Relaxed point defects in Li2MgNb4O8 (P2/m)

Each is one defect in a periodic cell, named by the atoms that it adds and removes. Nearby atoms may have rearranged, and its site needn't be the most stable one. Unless it was free, the lattice is the bulk crystal's, which may come from another functional.

One Nb vacancy (Li12Mg6Nb23O48, charge +1), loosely relaxed in r2SCAN:
89
Lattice="-10.0375 0 -0.0819 -5.0187 8.7524 -0.0409 -0.0299 0 -10.5217" pbc="T T T"
Li -12.54 7.356 -10.571
Li -5.137 0.006 -10.492
Li -7.528 1.39 -10.528
O -8.566 0.003 -9.374
O -3.476 0 -9.258
O -5.843 1.6 -9.267
O -8.326 2.832 -9.306
O -3.356 2.96 -9.27
O -10.907 4.35 -9.295
O -5.882 4.405 -9.257
O -8.374 5.795 -9.308
O -13.344 5.922 -9.348
O -10.862 7.161 -9.309
O -5.958 7.301 -9.258
O -0.941 1.449 -9.217
Nb -9.292 1.386 -8.051
Nb -4.248 1.556 -7.981
Nb -9.196 4.3 -8.024
Nb -4.174 4.458 -7.981
Nb -11.676 5.824 -7.968
Nb -9.269 7.203 -8.022
Nb -4.271 7.376 -8.009
Nb -1.815 0.001 -7.88
Nb -6.655 2.939 -7.927
Nb -1.728 2.919 -7.884
Nb -6.743 5.833 -7.925
O -13.453 5.944 -6.767
O -8.64 0.004 -6.734
O -3.635 0.001 -6.708
O -8.437 2.812 -6.728
O -3.444 2.972 -6.67
O -8.463 5.784 -6.715
O -0.861 1.456 -6.557
O -5.767 1.613 -6.581
O -10.824 4.341 -6.64
O -5.799 4.414 -6.594
O -10.788 7.145 -6.622
O -5.876 7.296 -6.599
Mg -5.264 0.003 -5.403
Mg -10.021 2.897 -5.33
Mg -5.001 2.934 -5.263
Mg -10.023 5.824 -5.305
Mg -4.998 5.861 -5.288
Mg -0.039 0.003 -5.239
O -9.249 1.457 -4.07
O -9.24 4.368 -4.082
O -9.259 7.298 -4.072
O -4.241 1.459 -4.03
O -11.613 2.92 -4.003
O -6.598 2.925 -3.951
O -4.22 4.391 -4.039
O -11.618 5.832 -3.991
O -6.594 5.839 -3.963
O -4.23 7.301 -4.028
O -6.628 0.002 -3.942
O -1.587 0.002 -3.921
Nb -8.343 0.002 -2.701
Nb -3.331 0 -2.69
Nb -10.869 1.461 -2.665
Nb -8.331 2.918 -2.71
Nb -3.316 2.918 -2.675
Nb -10.86 4.374 -2.664
Nb -13.35 5.839 -2.749
Nb -8.334 5.837 -2.717
Nb -10.864 7.293 -2.659
Nb -5.846 1.462 -2.618
Nb -5.842 4.381 -2.623
Nb -5.85 7.295 -2.623
O -9.182 1.465 -1.354
O -14.201 7.292 -1.394
O -9.172 7.293 -1.362
O -6.699 0.003 -1.294
O -1.694 0.003 -1.265
O -4.154 1.461 -1.32
O -6.695 2.927 -1.305
O -1.68 2.919 -1.26
O -9.17 4.374 -1.346
O -4.152 4.381 -1.303
O -11.713 5.833 -1.345
O -6.699 5.839 -1.301
Li -2.542 1.453 -0.063
Li -10.016 2.898 -0.128
Li -5.019 2.922 -0.073
Li -12.533 4.404 -0.135
Li -7.513 4.353 -0.098
Li -10.037 5.839 -0.115
Li -4.995 5.859 -0.083
Li -7.56 7.3 -0.104
Li -0.013 0.001 -0.048

One Nb vacancy (Li12Mg6Nb23O48, charge -1, atomic moments summing to 1.7 μB), loosely relaxed in r2SCAN:
89
Lattice="-10.0375 0 -0.0819 -5.0187 8.7524 -0.0409 -0.0299 0 -10.5217" pbc="T T T"
Li -10.05 2.899 -10.6
Li -5.058 2.918 -10.552
Li -7.545 4.349 -10.581
Li -12.562 4.406 -10.623
Li -10.076 5.84 -10.595
Li -5.03 5.862 -10.559
Li -0.039 0 -10.515
Li -7.521 1.379 -10.464
Li -12.533 7.373 -10.503
Li -5.162 0.003 -10.425
O -8.538 0.001 -9.385
O -13.383 5.874 -9.383
O -3.434 0 -9.288
O -5.84 1.575 -9.298
O -8.368 2.883 -9.345
O -3.35 2.947 -9.293
O -10.914 4.358 -9.332
O -5.897 4.397 -9.29
O -8.369 5.808 -9.331
O -10.858 7.178 -9.34
O -5.937 7.301 -9.282
O -0.917 1.457 -9.238
Nb -14.25 7.354 -8.076
Nb -9.231 1.403 -8.035
Nb -4.259 1.54 -7.994
Nb -9.217 4.333 -8.028
Nb -4.202 4.421 -7.988
Nb -11.731 5.853 -7.977
Nb -9.274 7.221 -8.034
Nb -1.786 0.002 -7.891
Nb -6.711 2.9 -7.936
Nb -1.716 2.925 -7.894
Nb -6.733 5.833 -7.936
O -8.602 0.002 -6.706
O -3.583 0.001 -6.697
O -8.469 2.871 -6.7
O -3.439 2.955 -6.665
O -8.457 5.802 -6.71
O -3.448 5.885 -6.662
O -10.881 1.462 -6.629
O -5.774 1.584 -6.582
O -10.834 4.354 -6.618
O -5.816 4.401 -6.578
O -10.794 7.169 -6.622
O -5.861 7.294 -6.586
Mg -5.283 0 -5.448
Mg -10.036 2.904 -5.357
Mg -0.032 0.002 -5.272
Mg -5.006 2.928 -5.303
Mg -10.026 5.829 -5.343
Mg -5.016 5.853 -5.316
O -9.251 1.461 -4.069
O -9.243 4.373 -4.08
O -9.259 7.294 -4.069
O -4.24 1.464 -4.028
O -11.614 2.919 -4.003
O -6.596 2.922 -3.952
O -4.224 4.386 -4.039
O -11.615 5.835 -3.993
O -6.595 5.838 -3.962
O -4.232 7.298 -4.028
O -6.623 0.003 -3.944
O -1.581 0.003 -3.925
Nb -13.351 5.838 -2.753
Nb -8.344 0.002 -2.703
Nb -3.33 0.002 -2.694
Nb -10.868 1.459 -2.667
Nb -8.333 2.917 -2.712
Nb -3.317 2.918 -2.678
Nb -10.861 4.375 -2.666
Nb -8.335 5.837 -2.72
Nb -10.863 7.295 -2.66
Nb -5.844 1.461 -2.619
Nb -5.841 4.38 -2.625
Nb -5.849 7.296 -2.626
O -9.183 1.466 -1.362
O -9.171 4.377 -1.357
O -11.714 5.832 -1.354
O -14.202 7.291 -1.403
O -9.167 7.293 -1.372
O -6.701 0.004 -1.3
O -1.693 0.004 -1.273
O -4.148 1.463 -1.33
O -6.695 2.928 -1.313
O -1.681 2.918 -1.269
O -4.152 4.38 -1.315
O -6.7 5.841 -1.311
Li -7.549 7.304 -0.067
Li -2.53 1.452 -0.026

One Nb vacancy (Li12Mg6Nb23O48, charge -3, atomic moments summing to 1.7 μB), loosely relaxed in r2SCAN:
89
Lattice="-10.0375 0 -0.0819 -5.0187 8.7524 -0.0409 -0.0299 0 -10.5217" pbc="T T T"
Li -10.055 2.895 -10.552
Li -12.565 4.399 -10.586
Li -10.079 5.834 -10.554
Li -2.564 1.451 -10.508
Li -5.057 2.926 -10.515
Li -7.548 4.355 -10.543
Li -5.038 5.867 -10.512
Li -7.582 7.305 -10.548
Li -5.05 8.751 -10.502
Li -5.197 0.005 -10.359
Li -7.502 1.367 -10.399
Li -12.519 7.388 -10.434
O -8.505 0.006 -9.393
O -5.836 1.58 -9.359
O -8.39 2.911 -9.369
O -10.921 4.353 -9.368
O -8.375 5.819 -9.355
O -10.854 7.186 -9.399
O -3.397 -0.001 -9.313
O -0.913 1.459 -9.267
O -3.358 2.934 -9.318
O -5.905 4.402 -9.32
O -3.375 5.837 -9.333
O -5.93 7.299 -9.31
Nb -14.204 7.329 -8.067
Nb -9.208 1.407 -8.03
Nb -4.265 1.483 -7.997
Nb -9.237 4.36 -8.033
Nb -4.216 4.399 -7.994
Nb -11.775 5.878 -7.989
Nb -9.294 7.269 -8.038
Nb -1.756 0.003 -7.895
Nb -6.741 2.879 -7.948
Nb -1.726 2.928 -7.901
Nb -6.741 5.837 -7.942
O -8.562 0.008 -6.69
O -8.48 2.903 -6.692
O -3.45 2.94 -6.66
O -8.467 5.814 -6.703
O -8.551 8.751 -6.711
O -10.877 1.466 -6.61
O -5.787 1.584 -6.553
O -10.842 4.353 -6.596
O -5.824 4.401 -6.562
O -3.463 5.841 -6.642
O -10.809 7.178 -6.594
O -5.853 7.29 -6.566
Mg -5.318 0.003 -5.496
Mg -10.042 2.908 -5.383
Mg -10.03 5.83 -5.374
Mg -0.02 0.002 -5.303
Mg -5.009 2.929 -5.332
Mg -5.025 5.849 -5.34
O -9.248 1.464 -4.071
O -9.243 4.374 -4.079
O -9.255 7.288 -4.065
O -4.236 1.471 -4.023
O -11.61 2.921 -4.006
O -6.594 2.922 -3.954
O -4.225 4.385 -4.037
O -11.614 5.836 -3.994
O -6.593 5.837 -3.965
O -4.229 7.296 -4.029
O -6.616 0.003 -3.944
O -1.572 0.003 -3.929
Nb -13.35 5.837 -2.755
Nb -8.341 0.003 -2.706
Nb -3.326 0.001 -2.701
Nb -10.865 1.461 -2.671
Nb -8.331 2.919 -2.715
Nb -3.314 2.919 -2.683
Nb -10.859 4.376 -2.669
Nb -8.334 5.836 -2.724
Nb -10.858 7.292 -2.661
Nb -5.84 1.463 -2.62
Nb -5.841 4.379 -2.628
Nb -5.847 7.294 -2.63
O -9.182 1.467 -1.373
O -9.168 4.378 -1.367
O -11.715 5.828 -1.365
O -14.201 7.291 -1.414
O -9.158 7.292 -1.385
O -6.698 0.004 -1.312
O -1.689 0.004 -1.286
O -4.14 1.464 -1.344
O -6.696 2.932 -1.323
O -1.679 2.919 -1.281
O -4.15 4.377 -1.326
O -6.699 5.84 -1.322

One Nb vacancy (Li12Mg6Nb23O48, charge -5), loosely relaxed in r2SCAN:
89
Lattice="-10.0375 0 -0.0819 -5.0187 8.7524 -0.0409 -0.0299 0 -10.5217" pbc="T T T"
Li -12.564 4.398 -10.56
Li -2.563 1.453 -10.481
Li -10.059 2.891 -10.526
Li -5.055 2.923 -10.483
Li -7.544 4.357 -10.521
Li -10.081 5.837 -10.523
Li -5.038 5.866 -10.484
Li -7.583 7.302 -10.521
Li -5.052 8.748 -10.47
Li -7.495 1.355 -10.353
Li -12.513 7.403 -10.391
Li -5.226 0.004 -10.285
O -8.499 0.002 -9.43
O -5.852 1.579 -9.392
O -8.407 2.932 -9.389
O -10.918 4.346 -9.396
O -5.9 4.41 -9.357
O -8.372 5.819 -9.389
O -10.872 7.185 -9.432
O -3.362 0.003 -9.338
O -0.906 1.46 -9.289
O -3.353 2.935 -9.345
O -3.388 5.825 -9.347
O -5.925 7.296 -9.325
Nb -14.19 7.331 -8.063
Nb -9.175 1.426 -8.025
Nb -4.267 1.44 -7.998
Nb -6.759 2.871 -7.957
Nb -9.243 4.377 -8.035
Nb -4.224 4.38 -7.995
Nb -11.775 5.888 -7.997
Nb -9.285 7.313 -8.038
Nb -1.746 0.003 -7.896
Nb -1.73 2.923 -7.906
Nb -6.749 5.831 -7.947
O -8.548 0.002 -6.651
O -8.485 2.924 -6.683
O -8.463 5.811 -6.678
O -3.488 0.002 -6.636
O -10.87 1.467 -6.591
O -3.446 2.94 -6.642
O -10.841 4.348 -6.578
O -3.465 5.828 -6.642
O -10.836 7.168 -6.572
O -5.851 7.286 -6.554
O -5.817 1.589 -6.534
O -5.823 4.403 -6.538
Mg -5.375 0.003 -5.556
Mg -10.041 2.907 -5.4
Mg -5.005 2.928 -5.354
Mg -10.027 5.828 -5.395
Mg -5.022 5.847 -5.36
Mg -0.024 0 -5.321
O -9.249 1.467 -4.074
O -9.241 4.373 -4.08
O -9.253 7.28 -4.06
O -4.233 1.479 -4.016
O -11.609 2.92 -4.008
O -6.592 2.925 -3.955
O -4.223 4.384 -4.04
O -11.613 5.832 -3.996
O -6.589 5.837 -3.968
O -4.231 7.291 -4.032
O -6.613 0.005 -3.946
O -1.572 0.004 -3.934
Nb -13.351 5.834 -2.759
Nb -8.343 0.002 -2.709
Nb -3.328 0 -2.706
Nb -10.863 1.458 -2.675
Nb -8.331 2.918 -2.719
Nb -3.314 2.921 -2.684
Nb -10.856 4.376 -2.673
Nb -8.333 5.837 -2.727
Nb -10.86 7.291 -2.663
Nb -5.841 1.465 -2.621
Nb -5.836 4.379 -2.63
Nb -5.848 7.297 -2.636
O -9.182 1.47 -1.381
O -4.135 1.467 -1.353
O -11.713 2.919 -1.37
O -9.166 4.378 -1.377
O -11.714 5.823 -1.372
O -14.204 7.288 -1.421
O -9.157 7.292 -1.394
O -6.698 0.004 -1.32
O -1.691 0.004 -1.294
O -6.696 2.938 -1.332
O -4.147 4.379 -1.33
O -6.696 5.841 -1.329

One Nb vacancy (Li12Mg6Nb23O48, charge -2, atomic moments summing to 0.9 μB), loosely relaxed in r2SCAN:
89
Lattice="-10.0375 0 -0.0819 -5.0187 8.7524 -0.0409 -0.0299 0 -10.5217" pbc="T T T"
Li -10.052 2.898 -10.572
Li -12.563 4.401 -10.601
Li -7.547 4.355 -10.56
Li -10.079 5.835 -10.57
Li -7.584 7.304 -10.566
Li -2.566 1.452 -10.526
Li -5.056 2.923 -10.533
Li -5.033 5.866 -10.532
Li -12.524 7.384 -10.467
Li -5.061 8.75 -10.531
Li -5.192 0.004 -10.379
Li -7.509 1.372 -10.431
O -8.526 0.004 -9.389
O -8.375 2.897 -9.354
O -13.394 5.859 -9.395
O -10.867 7.181 -9.371
O -3.4 0 -9.309
O -0.913 1.458 -9.254
O -5.846 1.586 -9.339
O -3.357 2.936 -9.307
O -10.917 4.353 -9.347
O -5.9 4.398 -9.302
O -8.376 5.817 -9.347
O -5.934 7.296 -9.298
Nb -14.241 7.348 -8.074
Nb -9.224 1.406 -8.034
Nb -4.263 1.479 -7.992
Nb -9.222 4.354 -8.029
Nb -4.208 4.404 -7.99
Nb -11.732 5.866 -7.983
Nb -9.285 7.275 -8.033
Nb -1.767 0.004 -7.892
Nb -6.715 2.889 -7.942
Nb -1.729 2.916 -7.897
Nb -6.75 5.83 -7.938
O -8.587 0.004 -6.7
O -3.53 0 -6.665
O -8.471 2.886 -6.699
O -3.449 2.943 -6.662
O -8.467 5.813 -6.702
O -3.452 5.868 -6.658
O -10.876 1.463 -6.62
O -5.788 1.587 -6.558
O -10.839 4.351 -6.612
O -5.82 4.4 -6.573
O -10.81 7.174 -6.603
O -5.856 7.289 -6.577
Mg -5.3 0.002 -5.475
Mg -10.037 2.908 -5.37
Mg -10.029 5.83 -5.357
Mg -0.029 0 -5.283
Mg -5.005 2.926 -5.314
Mg -5.019 5.851 -5.327
O -9.249 1.461 -4.073
O -9.242 4.372 -4.08
O -9.258 7.29 -4.067
O -4.237 1.468 -4.024
O -11.61 2.92 -4.006
O -6.594 2.923 -3.952
O -4.224 4.387 -4.039
O -11.614 5.835 -3.993
O -6.592 5.838 -3.966
O -4.229 7.298 -4.03
O -6.618 0.002 -3.944
O -1.578 0.003 -3.926
Nb -13.35 5.839 -2.755
Nb -8.343 0.003 -2.705
Nb -3.331 0 -2.699
Nb -10.865 1.46 -2.671
Nb -8.331 2.916 -2.715
Nb -3.314 2.919 -2.682
Nb -10.858 4.376 -2.668
Nb -8.334 5.835 -2.724
Nb -10.86 7.293 -2.66
Nb -5.841 1.462 -2.62
Nb -5.841 4.38 -2.627
Nb -5.848 7.295 -2.63
O -9.183 1.466 -1.37
O -9.168 4.376 -1.365
O -11.714 5.828 -1.362
O -14.202 7.291 -1.412
O -9.162 7.29 -1.38
O -6.699 0.004 -1.306
O -1.691 0.004 -1.284
O -4.143 1.465 -1.34
O -6.695 2.932 -1.321
O -1.679 2.92 -1.277
O -4.15 4.379 -1.322
O -6.697 5.84 -1.319

One Nb vacancy (Li12Mg6Nb23O48, charge -4, atomic moments summing to 0.9 μB), loosely relaxed in r2SCAN:
89
Lattice="-10.0375 0 -0.0819 -5.0187 8.7524 -0.0409 -0.0299 0 -10.5217" pbc="T T T"
Li -12.564 4.399 -10.569
Li -2.565 1.452 -10.491
Li -10.058 2.893 -10.535
Li -5.058 2.919 -10.489
Li -7.545 4.357 -10.528
Li -10.081 5.838 -10.531
Li -5.036 5.864 -10.492
Li -7.585 7.303 -10.533
Li -5.055 8.75 -10.482
Li -7.498 1.354 -10.361
Li -12.513 7.402 -10.402
Li -5.23 0 -10.294
O -13.525 8.751 -9.454
O -5.855 1.573 -9.366
O -8.402 2.926 -9.381
O -10.919 4.351 -9.382
O -8.373 5.822 -9.376
O -10.874 7.182 -9.405
O -3.369 0.001 -9.333
O -0.905 1.464 -9.278
O -3.354 2.933 -9.334
O -5.902 4.405 -9.337
O -3.379 5.834 -9.338
O -5.925 7.296 -9.319
Nb -14.203 7.339 -8.067
Nb -9.184 1.423 -8.026
Nb -4.267 1.45 -7.999
Nb -6.752 2.871 -7.954
Nb -9.238 4.374 -8.034
Nb -4.219 4.384 -7.994
Nb -11.767 5.878 -7.994
Nb -9.278 7.308 -8.039
Nb -1.751 0.004 -7.896
Nb -1.729 2.926 -7.904
Nb -6.749 5.832 -7.945
O -8.555 -0.001 -6.673
O -8.485 2.92 -6.686
O -8.464 5.818 -6.687
O -3.496 0.001 -6.645
O -10.869 1.469 -6.602
O -5.81 1.582 -6.552
O -3.446 2.937 -6.649
O -10.843 4.355 -6.589
O -5.824 4.401 -6.552
O -3.464 5.839 -6.647
O -10.83 7.171 -6.593
O -5.85 7.287 -6.561
Mg -5.364 0 -5.539
Mg -10.044 2.91 -5.393
Mg -10.027 5.833 -5.387
Mg -5.023 5.846 -5.352
Mg -0.022 0.002 -5.315
Mg -5.007 2.923 -5.348
O -9.247 1.465 -4.073
O -9.242 4.373 -4.08
O -9.254 7.283 -4.06
O -4.234 1.476 -4.018
O -11.608 2.921 -4.007
O -6.592 2.922 -3.955
O -4.223 4.385 -4.039
O -11.613 5.836 -3.996
O -6.59 5.836 -3.966
O -4.228 7.295 -4.03
O -6.614 0.003 -3.944
O -1.571 0.003 -3.933
Nb -13.351 5.835 -2.758
Nb -8.343 0.003 -2.707
Nb -3.326 0 -2.705
Nb -10.864 1.458 -2.675
Nb -8.33 2.918 -2.718
Nb -3.314 2.921 -2.685
Nb -10.856 4.377 -2.672
Nb -8.333 5.835 -2.727
Nb -10.858 7.291 -2.662
Nb -5.839 1.464 -2.62
Nb -5.836 4.378 -2.63
Nb -5.846 7.296 -2.634
O -9.184 1.469 -1.38
O -4.136 1.466 -1.352
O -9.166 4.378 -1.375
O -11.714 5.825 -1.372
O -14.203 7.289 -1.422
O -9.155 7.29 -1.393
O -6.698 0.004 -1.316
O -1.689 0.004 -1.294
O -6.695 2.936 -1.33
O -1.677 2.919 -1.289
O -4.148 4.379 -1.332
O -6.696 5.841 -1.33

One O vacancy (Li12Mg6Nb24O47, charge -2), loosely relaxed in r2SCAN:
89
Lattice="-10.0375 0 -0.0819 -5.0187 8.7524 -0.0409 -0.0299 0 -10.5217" pbc="T T T"
Li -10.063 0.003 -10.558
Li -10.071 2.902 -10.555
Li -7.566 4.375 -10.558
Li -10.09 5.838 -10.564
Li -12.574 7.294 -10.583
Li -7.565 7.296 -10.555
Li -10.088 8.748 -10.551
Li -2.534 1.442 -10.508
Li -7.555 1.455 -10.548
Li -5.056 2.909 -10.531
Li -2.542 4.37 -10.515
Li -5.051 5.841 -10.523
O -8.399 2.944 -9.375
O -10.953 4.373 -9.351
O -8.415 5.836 -9.359
O -3.376 5.781 -9.359
O -10.957 7.279 -9.358
O -8.394 8.74 -9.357
O -8.383 0.005 -9.35
O -0.903 1.437 -9.274
O -5.908 1.465 -9.319
O -3.376 2.898 -9.321
O -5.923 4.375 -9.325
O -5.951 7.284 -9.345
Nb -9.184 1.466 -8.004
Nb -4.21 1.453 -7.979
Nb -9.269 4.395 -8.027
Nb -4.238 4.364 -7.995
Nb -11.825 5.861 -7.985
Nb -9.256 7.307 -8.025
Nb -4.223 7.276 -8.005
Nb -6.788 0.044 -7.889
Nb -6.762 2.932 -7.938
Nb -1.734 2.915 -7.896
Nb -6.767 5.83 -7.942
Nb -6.696 8.73 -7.946
O -8.482 2.949 -6.667
O -8.503 5.841 -6.679
O -8.46 8.746 -6.684
O -10.828 1.479 -6.587
O -3.473 2.919 -6.636
O -10.88 4.39 -6.596
O -5.849 4.372 -6.554
O -3.496 5.817 -6.637
O -10.864 7.32 -6.575
O -5.831 1.476 -6.535
O -5.844 7.254 -6.542
Mg -10.05 2.923 -5.367
Mg -10.073 5.844 -5.372
Mg -5.038 8.74 -5.364
Mg -5.013 0.006 -5.324
Mg -5.038 2.924 -5.324
Mg -5.04 5.831 -5.325
O -9.237 1.455 -4.084
O -9.244 4.38 -4.076
O -9.243 7.294 -4.074
O -6.589 0.002 -3.961
O -4.222 1.461 -4.034
O -11.609 2.918 -3.999
O -6.591 2.919 -3.957
O -4.223 4.374 -4.031
O -11.613 5.834 -3.995
O -6.592 5.832 -3.954
O -4.22 7.295 -4.043
O -6.59 8.75 -3.961
Nb -13.351 5.832 -2.759
Nb -13.349 8.751 -2.76
Nb -10.852 1.454 -2.672
Nb -8.329 2.916 -2.719
Nb -3.31 2.914 -2.678
Nb -10.852 4.372 -2.666
Nb -8.333 5.833 -2.72
Nb -10.856 7.293 -2.665
Nb -8.331 8.751 -2.719
Nb -5.837 1.459 -2.624
Nb -5.835 4.374 -2.623
Nb -5.836 7.292 -2.628
O -9.165 1.458 -1.366
O -11.709 2.916 -1.358
O -9.166 4.377 -1.365
O -11.71 5.834 -1.36
O -14.183 7.294 -1.407
O -9.165 7.294 -1.364
O -6.69 0.004 -1.315
O -1.675 0.002 -1.281
O -4.144 1.458 -1.324
O -6.692 2.921 -1.315
O -4.146 4.37 -1.325
O -6.696 5.836 -1.318

One interstitial Nb atom (Li12Mg6Nb25O48, charge +1), loosely relaxed in r2SCAN:
91
Lattice="-10.0375 0 -0.0819 -5.0187 8.7524 -0.0409 -0.0299 0 -10.5217" pbc="T T T"
Li -7.581 1.475 -10.582
Li -10.099 2.903 -10.598
Li -5.065 2.927 -10.551
Li -7.567 4.388 -10.57
Li -12.618 7.288 -10.617
Li -2.516 1.438 -10.49
Li -2.566 4.351 -10.535
Li -5.097 5.817 -10.515
Li -7.583 7.306 -10.546
Li -0.109 0.032 -10.446
O -10.905 1.549 -9.399
O -8.402 2.932 -9.373
O -10.959 4.359 -9.37
O -8.461 5.827 -9.367
O -10.965 7.284 -9.407
O -13.436 8.748 -9.437
O -5.902 1.461 -9.328
O -3.392 2.889 -9.307
O -5.904 4.339 -9.317
O -3.413 5.815 -9.333
O -8.374 8.732 -9.288
O -5.988 7.266 -9.21
Nb -9.256 1.457 -8.076
Nb -9.294 4.346 -8.051
Nb -9.33 7.273 -8.067
Nb -11.784 8.75 -8.064
Nb -4.23 1.455 -7.986
Nb -6.771 2.911 -7.967
Nb -4.243 4.368 -7.999
Nb -11.805 5.815 -8.046
Nb -4.219 7.293 -7.992
Nb -1.755 2.886 -7.919
Nb -6.858 5.791 -7.924
Nb -6.751 8.667 -7.757
O -8.381 0.038 -6.76
O -8.511 2.907 -6.722
O -3.489 2.907 -6.658
O -3.407 5.805 -6.687
O -10.954 7.275 -6.656
O -10.828 1.455 -6.611
O -5.892 1.469 -6.62
O -10.913 4.351 -6.648
O -5.858 4.361 -6.581
O -8.628 5.819 -6.612
O -8.695 8.723 -6.555
O -5.46 7.447 -6.279
Nb -7.465 7.293 -5.636
Mg -10.083 2.93 -5.374
Mg -10.313 5.795 -5.369
Mg -5.318 0.031 -5.326
Mg -9.693 0.098 -5.312
Mg -5.069 2.918 -5.332
Mg -4.811 5.819 -5.314
O -9.305 7.3 -4.16
O -9.302 4.394 -4.087
O -6.603 5.893 -4.069
O -6.615 8.712 -4.062
O -9.232 1.498 -4.039
O -4.291 1.46 -4.042
O -11.647 2.924 -4.007
O -6.633 2.925 -3.96
O -4.235 4.378 -4.022
O -11.691 5.845 -3.964
O -14.21 7.306 -4.031
O -6.684 0.005 -3.918
Nb -3.365 0.017 -2.693
Nb -8.366 2.94 -2.715
Nb -3.35 2.915 -2.685
Nb -10.897 4.369 -2.662
Nb -13.38 5.835 -2.705
Nb -8.379 5.835 -2.731
Nb -10.899 7.299 -2.651
Nb -8.36 0.012 -2.643
Nb -5.878 1.478 -2.615
Nb -0.857 1.467 -2.605
Nb -5.873 4.387 -2.65
Nb -5.852 7.303 -2.624
O -9.217 1.486 -1.365
O -9.201 4.393 -1.379
O -9.192 7.303 -1.385
O -6.707 0.015 -1.293
O -1.721 0.004 -1.307
O -4.179 1.461 -1.337
O -1.717 2.906 -1.299
O -6.725 2.95 -1.329
O -4.199 4.367 -1.328
O -11.732 5.833 -1.341
O -6.736 5.851 -1.347
O -4.203 7.295 -1.287
Li -10.061 5.822 -0.093
Li -5.018 0.012 -0.046

One interstitial Nb atom (Li12Mg6Nb25O48, charge +3, atomic moments summing to 1.8 μB), loosely relaxed in r2SCAN:
91
Lattice="-10.0375 0 -0.0819 -5.0187 8.7524 -0.0409 -0.0299 0 -10.5217" pbc="T T T"
O -13.379 5.816 -9.409
O -10.881 7.28 -9.358
O -13.377 8.744 -9.409
O -0.863 1.444 -9.252
O -5.864 1.458 -9.297
O -8.356 2.922 -9.338
O -3.339 2.885 -9.297
O -10.884 4.351 -9.338
O -5.882 4.366 -9.295
O -8.345 5.824 -9.316
O -5.889 7.28 -9.287
O -8.345 8.733 -9.317
Nb -14.205 7.282 -8.106
Nb -9.2 1.456 -8.048
Nb -4.188 1.451 -7.977
Nb -9.209 4.358 -8.017
Nb -4.182 4.355 -8.008
Nb -11.734 5.816 -8.029
Nb -9.223 7.28 -8.033
Nb -11.733 8.746 -8.029
Nb -6.719 2.911 -7.944
Nb -1.7 2.899 -7.903
Nb -6.698 5.813 -7.94
Nb -6.696 8.75 -7.942
O -13.42 8.736 -6.788
O -8.457 2.901 -6.706
O -3.438 2.907 -6.665
O -3.383 5.825 -6.705
O -10.865 7.279 -6.654
O -10.801 1.428 -6.626
O -5.832 1.459 -6.605
O -10.853 4.348 -6.645
O -5.783 4.379 -6.586
O -8.493 5.829 -6.587
O -8.491 8.728 -6.589
O -5.698 7.28 -6.515
Mg -9.788 0.032 -5.354
Mg -10.043 2.902 -5.351
Mg -5.272 0.033 -5.309
Mg -5.025 2.904 -5.31
Mg -10.294 5.773 -5.349
Mg -4.773 5.776 -5.313
Nb -7.532 7.279 -5.337
O -9.233 1.458 -4.058
O -9.283 4.379 -4.076
O -6.584 5.835 -4.07
O -9.358 7.278 -4.142
O -6.582 8.726 -4.072
O -4.265 1.427 -4.035
O -11.629 2.906 -3.997
O -6.61 2.9 -3.956
O -4.217 4.349 -4.017
O -11.684 5.823 -3.956
O -4.203 7.28 -4.009
O -11.682 8.734 -3.958
Nb -8.349 2.908 -2.718
Nb -3.331 2.895 -2.677
Nb -10.884 4.351 -2.655
Nb -13.373 5.814 -2.716
Nb -8.372 5.808 -2.716
Nb -13.371 8.742 -2.716
Nb -8.37 8.747 -2.717
Nb -0.839 1.448 -2.604
Nb -5.865 1.451 -2.613
Nb -5.859 4.357 -2.644
Nb -10.898 7.278 -2.64
Nb -5.845 7.278 -2.627
O -9.202 1.455 -1.365
O -9.186 4.363 -1.367
O -9.181 7.279 -1.371
O -4.166 1.441 -1.326
O -6.709 2.922 -1.324
O -1.692 2.885 -1.283
O -4.184 4.349 -1.324
O -11.728 5.816 -1.336
O -6.721 5.825 -1.342
O -4.186 7.279 -1.304
O -11.726 8.743 -1.336
O -6.72 8.736 -1.343
Li -7.519 1.461 -0.071
Li -10.029 2.905 -0.093
Li -7.51 4.366 -0.065
Li -10.025 5.813 -0.092
Li -5.019 5.806 -0.05
Li -12.538 7.28 -0.112
Li -7.518 7.278 -0.068
Li -10.02 8.746 -0.092
Li -15.053 8.751 -0.136
Li -2.502 1.441 -0.031
Li -5.014 2.907 -0.048
Li -2.501 4.345 -0.03
